Relaxed structures: In2Se3-oct on BiOI

In the stack, the two sheets are strained by up to about 3% to share a cell.

The stack (Bi26I26In30O26Se45), relaxed in r2SCAN+rVV10:
153
Lattice="14.4559 0 0 0.2813 14.4531 0 0 0 30.5191" pbc="T T F"
I 7.228 0 7.01
I 1.688 1.112 7.01
I 10.608 2.224 7.01
I 5.068 3.335 7.009
I 13.986 4.447 7.01
I 8.449 5.559 7.009
I 2.909 6.67 7.009
I 11.828 7.783 7.01
I 6.289 8.894 7.009
I 0.75 10.006 7.01
I 9.669 11.118 7.009
I 4.129 12.229 7.009
I 13.047 13.341 7.01
Bi 4.459 0.556 8.867
Bi 13.375 1.668 8.866
Bi 7.837 2.779 8.868
Bi 2.301 3.892 8.868
Bi 11.215 5.004 8.867
Bi 5.679 6.115 8.868
Bi 0.141 7.227 8.867
Bi 9.056 8.339 8.867
Bi 3.522 9.45 8.867
Bi 12.437 10.561 8.868
Bi 6.898 11.673 8.867
Bi 1.363 12.785 8.867
Bi 10.277 13.896 8.868
O -0.001 -0.001 10.091
O 11.687 0.557 10.069
O 8.918 1.113 10.088
O 6.149 1.667 10.064
O 3.378 2.222 10.089
O 0.609 2.779 10.07
O 12.297 3.337 10.093
O 9.53 3.892 10.068
O 6.758 4.449 10.088
O 3.991 5.003 10.067
O 1.22 5.56 10.09
O 12.908 6.114 10.07
O 10.14 6.672 10.09
O 7.37 7.227 10.066
O 4.597 7.783 10.089
O 1.829 8.339 10.069
O 13.517 8.893 10.091
O 10.747 9.45 10.07
O 7.98 10.005 10.089
O 5.208 10.562 10.067
O 2.438 11.116 10.092
O 14.126 11.674 10.071
O 11.358 12.23 10.091
O 8.587 12.786 10.065
O 5.819 13.339 10.087
O 3.048 13.897 10.067
Bi 1.688 1.111 11.296
Bi 10.607 2.224 11.297
Bi 5.068 3.337 11.295
Bi 13.984 4.448 11.297
Bi 8.446 5.56 11.3
Bi 2.909 6.673 11.298
Bi 11.826 7.782 11.299
Bi 6.289 8.894 11.302
Bi 0.752 10.006 11.299
Bi 9.669 11.115 11.298
Bi 4.131 12.228 11.299
Bi 13.051 13.341 11.297
Bi 7.51 14.452 11.294
I 4.466 0.542 13.118
I 7.832 2.795 13.121
I 2.319 3.887 13.131
I 5.685 6.129 13.136
I 12.425 10.563 13.149
I 6.892 11.658 13.133
I 10.259 13.903 13.129
I 13.377 1.667 13.156
I 11.22 5.006 13.158
I 0.15 7.227 13.15
I 9.054 8.334 13.152
I 3.522 9.453 13.153
I 1.359 12.781 13.156
Se 9.085 5.944 16.749
Se 6.256 8.838 16.745
Se 0.307 0.167 16.757
Se 4.173 1.138 16.782
Se 8.056 2.081 16.781
Se 11.921 3.054 16.756
Se 1.329 4.022 16.774
Se 5.214 4.97 16.768
Se 12.955 6.912 16.757
Se 2.384 7.866 16.755
Se 10.131 9.808 16.755
Se 14.016 10.762 16.759
Se 3.426 11.732 16.75
Se 7.299 12.704 16.769
Se 11.183 13.65 16.775
In 12.538 0.819 18.088
In 1.946 1.781 18.092
In 5.828 2.741 18.098
In 9.7 3.71 18.086
In 13.565 4.673 18.086
In 2.991 5.631 18.088
In 6.863 6.599 18.08
In 10.734 7.562 18.079
In 14.615 8.52 18.082
In 4.029 9.489 18.078
In 7.902 10.451 18.079
In 11.784 11.409 18.086
In 1.197 12.381 18.083
In 5.066 13.342 18.087
In 8.949 14.3 18.096
Se 6.421 0.493 19.776
Se 10.297 1.46 19.775
Se 14.17 2.422 19.773
Se 3.586 3.386 19.776
Se 7.463 4.352 19.772
Se 11.336 5.314 19.77
Se 0.752 6.276 19.772
Se 4.628 7.241 19.769
Se 8.501 8.203 19.767
Se 12.374 9.165 19.77
Se 1.793 10.13 19.769
Se 5.666 11.092 19.768
Se 9.538 12.054 19.772
Se 13.413 13.021 19.773
Se 2.83 13.983 19.772
In 6.41 0.486 22.283
In 10.289 1.445 22.282
In 14.159 2.412 22.281
In 3.575 3.377 22.283
In 7.454 4.335 22.281
In 11.324 5.302 22.28
In 0.741 6.267 22.281
In 4.619 7.226 22.28
In 8.49 8.194 22.279
In 12.363 9.158 22.28
In 1.785 10.117 22.28
In 5.655 11.085 22.279
In 9.527 12.049 22.281
In 13.406 13.007 22.281
In 2.82 13.975 22.28
Se 0.316 0.176 23.532
Se 4.187 1.139 23.533
Se 8.064 2.101 23.533
Se 11.936 3.067 23.532
Se 1.352 4.03 23.532
Se 5.23 4.992 23.533
Se 9.101 5.958 23.53
Se 12.973 6.921 23.531
Se 2.395 7.882 23.532
Se 6.267 8.848 23.529
Se 10.139 9.81 23.531
Se 14.016 10.772 23.532
Se 3.432 11.738 23.531
Se 7.304 12.701 23.532
Se 11.181 13.663 23.533
